Relaxed structures from a DFT study of C on Si's site next to interstitial Li in SiO2 (P3221)

They can include metastable forms, forms that only their symmetry keeps from distorting, and reference structures, such as a clean host or a free molecule. Many lattices were held, and may come from another functional. Learned potentials proposed many of the starting structures, and made any amorphous part.

A supercell with the defect (1 C, 1 Li, 48 O and 23 Si atoms, net moment 1 μB), relaxed in r2SCAN:
73
Lattice="0 -8.5203 -5.416 0 8.5203 -5.416 9.8384 0 -5.416" pbc="T T T"
O 8.209 0.621 -13.72
O 8.68 3.228 -13.398
O 6.342 -1.154 -13.251
Si 9.66 -4.242 -12.673
Si 9.714 4.278 -12.689
Si 7.283 -0.039 -12.552
O 8.799 -3.043 -12.064
O 6.303 1.104 -11.956
O 8.778 5.364 -11.977
O 5.743 3.636 -11.633
O 3.267 -0.607 -11.421
O 8.216 -0.627 -11.396
Si 6.215 2.288 -10.864
Si 8.704 6.528 -10.872
Si 8.78 -2.031 -10.755
Si 3.804 -1.971 -10.746
O 2.727 2.568 -10.155
O 7.661 2.578 -10.214
O 7.607 -6.059 -10.142
O 5.175 -1.657 -9.881
O 2.733 -2.592 -9.721
O 0.285 1.774 -9.676
O 5.19 1.871 -9.687
O 7.738 6.054 -9.67
O 8.008 -2.609 -9.541
Si 1.291 -2.287 -9.066
Si 8.678 -6.55 -9.02
Li 7.238 -4.072 -9.042
Si 8.619 2.008 -9.041
Si 3.744 2.076 -9.002
Si 6.284 6.273 -9.02
C 5.318 -1.981 -8.569
O 0.744 -3.68 -8.468
O 8.015 0.623 -8.472
O 5.509 -3.365 -8.358
O 5.77 4.866 -8.415
O 3.254 0.683 -8.348
O 3.792 -5.347 -7.924
O 1.447 -1.183 -7.903
O 6.169 -1.239 -7.862
O 8.717 3.096 -7.847
O 3.827 3.203 -7.841
Si 7.151 -0.085 -7.316
Si 4.662 -4.206 -7.203
Si 2.332 -0.029 -7.218
Si 4.85 4.288 -7.221
O 6.235 1.04 -6.586
O 1.33 1.052 -6.567
O 1.388 -7.369 -6.543
O 4.059 5.492 -6.511
O 3.723 -3.184 -6.411
O 8.137 -0.666 -6.175
O 0.764 -4.864 -6.091
O 3.292 -0.622 -6.057
O 0.762 3.551 -6.142
O 5.761 3.582 -6.089
Si 6.182 2.168 -5.45
Si 1.291 -6.223 -5.417
Si 1.251 2.194 -5.431
Si 3.791 -1.973 -5.333
O 0.511 -1.734 -4.899
O 5.295 -1.751 -4.791
O 2.707 2.446 -4.785
O 0.319 6.813 -4.81
O 0.243 1.742 -4.255
O 5.173 1.748 -4.265
O 2.884 -2.39 -4.071
Si 1.343 -2.21 -3.605
Si 3.717 1.993 -3.615
O 0.854 -3.62 -2.973
O 3.247 0.622 -2.917
O 1.337 -1.119 -2.398
Si 2.311 -0.007 -1.757

A supercell with the defect (1 C, 1 Li, 48 O and 23 Si atoms, net moment 1 μB), relaxed in HSE06:
73
Lattice="0 -8.5203 -5.416 0 8.5203 -5.416 9.8384 0 -5.416" pbc="T T T"
O 8.209 0.636 -13.708
O 8.687 3.239 -13.406
O 6.35 -1.145 -13.261
Si 9.671 -4.247 -12.675
Si 9.722 4.276 -12.688
Si 7.289 -0.041 -12.551
O 8.815 -3.056 -12.053
O 8.789 5.352 -11.966
O 6.311 1.09 -11.941
O 5.75 3.62 -11.65
O 3.282 -0.619 -11.429
O 8.223 -0.642 -11.409
Si 6.21 2.281 -10.865
Si 8.701 6.521 -10.873
Si 8.784 -2.038 -10.756
Si 3.804 -1.98 -10.745
O 7.643 2.579 -10.202
O 7.587 -6.052 -10.124
O 2.707 2.565 -10.136
O 5.168 -1.676 -9.875
O 2.72 -2.589 -9.733
O 0.263 1.775 -9.69
O 5.171 1.875 -9.702
O 7.725 6.055 -9.681
O 8.002 -2.607 -9.549
Si 1.287 -2.281 -9.069
Si 8.668 -6.542 -9.019
Li 7.254 -4.055 -9.025
Si 8.613 2.011 -9.042
Si 3.739 2.08 -8.999
Si 6.281 6.279 -9.021
C 5.326 -1.986 -8.57
O 0.748 -3.67 -8.464
O 8.014 0.631 -8.466
O 5.773 4.878 -8.405
O 5.532 -3.351 -8.343
O 3.261 0.693 -8.334
O 3.805 -5.327 -7.946
O 1.455 -1.175 -7.915
O 6.158 -1.217 -7.879
O 8.728 3.1 -7.856
O 3.835 3.21 -7.849
Si 7.151 -0.087 -7.318
Si 4.677 -4.203 -7.208
Si 2.339 -0.031 -7.218
Si 4.855 4.289 -7.221
O 1.339 1.04 -6.559
O 6.251 1.034 -6.574
O 1.399 -7.386 -6.526
O 4.063 5.481 -6.502
O 3.74 -3.193 -6.406
O 8.137 -0.685 -6.192
O 0.765 3.534 -6.155
O 0.775 -4.882 -6.107
O 3.292 -0.638 -6.065
O 5.764 3.573 -6.1
Si 1.286 -6.233 -5.415
Si 1.244 2.184 -5.432
Si 6.177 2.166 -5.45
Si 3.79 -1.981 -5.334
O 0.504 -1.733 -4.886
O 5.285 -1.75 -4.781
O 2.688 2.442 -4.772
O 0.305 6.815 -4.801
O 0.224 1.738 -4.27
O 5.155 1.747 -4.282
O 2.876 -2.4 -4.085
Si 1.345 -2.207 -3.604
Si 3.713 2.001 -3.617
O 0.856 -3.608 -2.963
O 3.258 0.641 -2.899
O 1.359 -1.114 -2.406
Si 2.326 -0.008 -1.752

A supercell with the defect (1 C, 1 Li, 48 O and 23 Si atoms, net moment 1 μB), relaxed in PBEsol:
73
Lattice="0 -8.5203 -5.416 0 8.5203 -5.416 9.8384 0 -5.416" pbc="T T T"
O 8.208 0.598 -13.738
O 8.659 3.222 -13.391
O 6.324 -1.168 -13.233
Si 9.645 -4.239 -12.668
Si 9.705 4.282 -12.693
Si 7.277 -0.041 -12.551
O 8.774 -3.03 -12.072
O 6.289 1.116 -11.974
O 8.758 5.383 -11.999
O 5.75 3.66 -11.622
O 3.258 -0.583 -11.4
O 8.214 -0.608 -11.377
Si 6.224 2.297 -10.866
Si 8.705 6.538 -10.872
Si 3.801 -1.962 -10.743
Si 8.782 -2.025 -10.747
O 7.628 -6.055 -10.168
O 2.75 2.581 -10.177
O 7.686 2.589 -10.233
O 5.185 -1.648 -9.881
O 2.741 -2.612 -9.712
O 0.31 1.765 -9.656
O 5.213 1.868 -9.67
O 7.756 6.044 -9.654
O 8.024 -2.604 -9.512
Si 1.288 -2.293 -9.066
Si 8.683 -6.559 -9.024
Li 7.244 -4.071 -9.044
Si 8.627 2.004 -9.041
Si 3.75 2.072 -9.003
Si 6.286 6.265 -9.02
C 5.318 -1.989 -8.572
O 0.73 -3.697 -8.483
O 8.017 0.604 -8.493
O 5.503 -3.373 -8.375
O 3.252 0.665 -8.369
O 5.771 4.842 -8.43
O 3.781 -5.362 -7.91
O 1.431 -1.196 -7.885
O 6.163 -1.258 -7.847
O 8.699 3.083 -7.826
O 3.81 3.192 -7.824
Si 7.144 -0.083 -7.32
Si 4.654 -4.204 -7.203
Si 2.327 -0.028 -7.22
Si 4.842 4.29 -7.22
O 1.369 -7.352 -6.565
O 1.314 1.067 -6.586
O 6.212 1.056 -6.617
O 4.048 5.516 -6.534
O 3.698 -3.176 -6.421
O 8.126 -0.638 -6.152
O 0.758 -4.839 -6.071
O 0.752 3.573 -6.124
O 5.753 3.606 -6.063
O 3.293 -0.597 -6.043
Si 6.184 2.172 -5.455
Si 1.296 -6.213 -5.417
Si 1.257 2.203 -5.431
Si 3.792 -1.966 -5.332
O 0.529 -1.724 -4.916
O 5.312 -1.745 -4.807
O 2.731 2.456 -4.807
O 0.334 6.828 -4.825
O 0.268 1.735 -4.233
O 5.196 1.732 -4.248
O 2.9 -2.391 -4.052
Si 1.344 -2.215 -3.606
Si 3.723 1.982 -3.618
O 0.86 -3.643 -2.989
O 3.243 0.598 -2.935
O 1.315 -1.132 -2.38
Si 2.299 -0.007 -1.757

A supercell with the defect (1 C, 1 Li, 48 O and 23 Si atoms, net moment 1 μB), relaxed in RPBE:
73
Lattice="0 -8.5203 -5.416 0 8.5203 -5.416 9.8384 0 -5.416" pbc="T T T"
O 8.199 0.571 -13.763
O 8.658 3.196 -13.364
O 6.295 -1.176 -13.216
Si 9.641 -4.239 -12.666
Si 9.698 4.282 -12.683
Si 7.261 -0.039 -12.557
O 8.759 -3.019 -12.093
O 6.274 1.135 -11.995
O 8.737 5.392 -12.007
O 5.752 3.687 -11.597
O 3.254 -0.561 -11.394
O 8.206 -0.588 -11.372
Si 6.232 2.306 -10.865
Si 8.701 6.545 -10.867
Si 8.778 -2.018 -10.755
Si 3.802 -1.95 -10.748
O 7.651 -6.043 -10.18
O 2.769 2.591 -10.19
O 7.709 2.588 -10.245
O 5.206 -1.633 -9.9
O 2.751 -2.609 -9.703
O 5.233 1.858 -9.657
O 0.33 1.75 -9.644
O 7.76 6.04 -9.639
O 8.026 -2.613 -9.523
Li 7.23 -4.095 -9.09
Si 1.289 -2.296 -9.063
Si 8.692 -6.571 -9.022
Si 8.641 1.996 -9.041
Si 3.757 2.065 -9.004
Si 6.28 6.258 -9.014
C 5.318 -1.987 -8.581
O 0.739 -3.714 -8.487
O 8.031 0.584 -8.504
O 5.497 -3.389 -8.395
O 3.25 0.647 -8.386
O 5.769 4.823 -8.433
O 3.777 -5.381 -7.888
O 1.41 -1.198 -7.872
O 6.163 -1.268 -7.827
O 8.69 3.073 -7.814
O 3.8 3.177 -7.806
Si 7.145 -0.076 -7.319
Si 4.65 -4.203 -7.199
Si 2.316 -0.022 -7.22
Si 4.831 4.29 -7.213
O 1.356 -7.333 -6.585
O 1.305 1.093 -6.602
O 6.205 1.08 -6.638
O 4.022 5.526 -6.549
O 3.678 -3.168 -6.433
O 8.125 -0.614 -6.132
O 0.758 3.607 -6.094
O 0.752 -4.82 -6.049
O 3.288 -0.58 -6.032
O 5.747 3.631 -6.033
Si 6.192 2.181 -5.453
Si 1.302 -6.205 -5.416
Si 1.27 2.219 -5.427
Si 3.785 -1.961 -5.331
O 0.532 -1.714 -4.922
O 5.314 -1.742 -4.812
O 2.76 2.469 -4.819
O 0.34 6.833 -4.83
O 0.295 1.73 -4.218
O 5.222 1.72 -4.231
O 2.902 -2.4 -4.043
Si 1.337 -2.219 -3.605
Si 3.735 1.975 -3.617
O 0.856 -3.657 -2.993
O 3.242 0.579 -2.954
O 1.295 -1.135 -2.372
Si 2.289 -0.002 -1.763

A supercell with the defect (1 C, 1 Li, 96 O and 47 Si atoms, net moment 1 μB), relaxed in r2SCAN:
145
Lattice="-12.2981 4.2602 0 -2.4596 -12.7805 0 7.3788 4.2602 10.8321" pbc="T T T"
Si -6.1 -10.517 0.001
Si -13.483 -6.289 0.018
Si -10.889 -2.028 0.039
Si -6.03 -2.005 0.005
Si -1.154 -2 0.012
Si -3.602 -6.222 0.098
O -9.319 -1.744 0.474
O -4.628 -10.28 0.62
O -7.107 -6.008 0.642
O -4.543 -1.77 0.59
O -7.087 2.474 0.643
O -11.99 2.555 0.636
O -12.082 -5.944 0.77
O -2.21 -5.947 0.939
O -9.569 -6.762 1.096
O -9.552 1.709 1.148
O -2.191 -11.067 1.165
O -4.671 -6.785 1.164
O -11.663 -2.612 1.249
O -6.956 -2.471 1.241
O -2.122 -2.495 1.213
O -4.615 1.771 1.188
Si -3.647 -10.78 1.798
Si -10.977 -6.533 1.816
Si -6.122 -6.523 1.812
Li -12.402 -4.049 1.831
Si -3.604 -2.266 1.808
Si -8.478 -2.236 1.754
Si -11.011 1.971 1.784
Si -6.087 1.98 1.811
C -2.059 -6.229 2.261
O -6.649 -7.91 2.439
O 0.691 -3.662 2.379
O -8.975 -3.63 2.42
O -6.586 0.586 2.438
O -11.472 -7.916 2.461
O -1.83 -7.604 2.508
O -4.158 -3.64 2.455
O -1.712 0.641 2.471
O -3.541 -9.612 2.912
O -1.233 -5.441 2.945
O -10.912 -5.339 2.92
O -8.492 -1.13 2.947
O -6.033 -5.409 2.977
O 1.412 -1.189 2.969
O -3.575 -1.145 2.972
O -6.043 3.094 2.983
Si -0.234 -4.314 3.525
Si -7.561 -8.543 3.615
Si -2.692 -8.46 3.638
Si -5.094 -4.264 3.619
Si -9.907 -4.232 3.584
Si -7.538 -0.011 3.601
Si -2.635 -0.013 3.627
Si -9.97 4.229 3.609
O -1.115 -3.15 4.227
O 1.384 1.137 4.197
O -8.44 1.162 4.246
O -8.503 -7.408 4.262
O -10.865 -3.15 4.278
O -6.035 -3.139 4.287
O -3.575 1.12 4.28
O -3.679 -7.457 4.396
O -1.61 -9.126 4.64
O -8.995 -4.9 4.734
O 0.71 -4.941 4.678
O -4.158 -4.896 4.779
O -6.609 -0.626 4.771
O -1.678 -0.645 4.764
O -9.046 3.647 4.799
O -4.147 3.633 4.767
Si 1.325 2.272 5.347
Si -8.522 -6.278 5.418
Si 1.295 -6.257 5.394
Si -6.097 -2.001 5.433
Si -1.161 -2.038 5.399
Si -8.513 2.257 5.431
Si -3.624 2.257 5.426
Si -3.655 -6.254 5.481
O -2.16 -6.033 6.039
O -2.152 2.51 6.032
O 2.778 2.49 6.008
O -7.059 -6.067 6.057
O -4.633 -1.77 6.068
O 0.296 -1.79 6.056
O -9.57 -1.686 6.076
O -7.069 2.506 6.104
O 0.311 1.799 6.503
O 0.298 -6.764 6.562
O -7.111 -2.46 6.608
O -2.168 -2.535 6.563
O 2.769 -2.522 6.575
O -4.606 1.772 6.607
O -7.071 6.042 6.59
O -4.604 -6.703 6.7
Si -1.159 -6.531 7.21
Si -3.616 -2.271 7.222
Si 1.312 -2.276 7.218
Si -8.571 -2.197 7.244
Si -1.14 1.987 7.181
Si 3.756 2.008 7.208
Si -6.099 -6.53 7.274
Si -6.057 2.004 7.267
O -1.674 -7.92 7.843
O -1.625 0.57 7.778
O 3.209 -7.846 7.883
O -4.141 -3.66 7.863
O 0.795 -3.665 7.855
O -6.568 0.601 7.882
O 3.244 0.628 7.869
O -4.14 4.862 7.904
O -6.074 -5.384 8.417
O -1.097 -5.41 8.374
O 3.806 -5.34 8.418
O 1.415 -1.171 8.398
O -3.528 -1.145 8.377
O -1.057 3.08 8.362
O 3.799 3.145 8.353
O -5.99 3.096 8.451
Si 2.278 -8.511 9.026
Si -5.066 -4.286 9.029
Si -0.161 -4.264 9.012
Si -2.588 0.035 8.972
Si 2.334 -0.011 9.045
Si -0.135 4.225 9.017
Si -7.504 0.025 9.061
Si -5.031 4.226 9.105
O -1.09 -3.098 9.626
O -3.471 1.233 9.551
O 1.329 -7.381 9.677
O -5.959 -3.12 9.693
O 1.374 1.113 9.688
O -5.994 5.378 9.71
O -1.076 5.367 9.655
O 3.962 -3.044 9.752
O -4.135 -4.918 10.185
O 0.754 -4.871 10.198
O -6.601 -0.637 10.227
O -1.671 -0.589 10.157
O 3.285 -0.595 10.227
O -4.077 3.643 10.25
O 0.824 3.627 10.172
O 5.667 3.625 10.181
Si -1.165 -1.976 10.786
Si -1.161 6.472 10.826
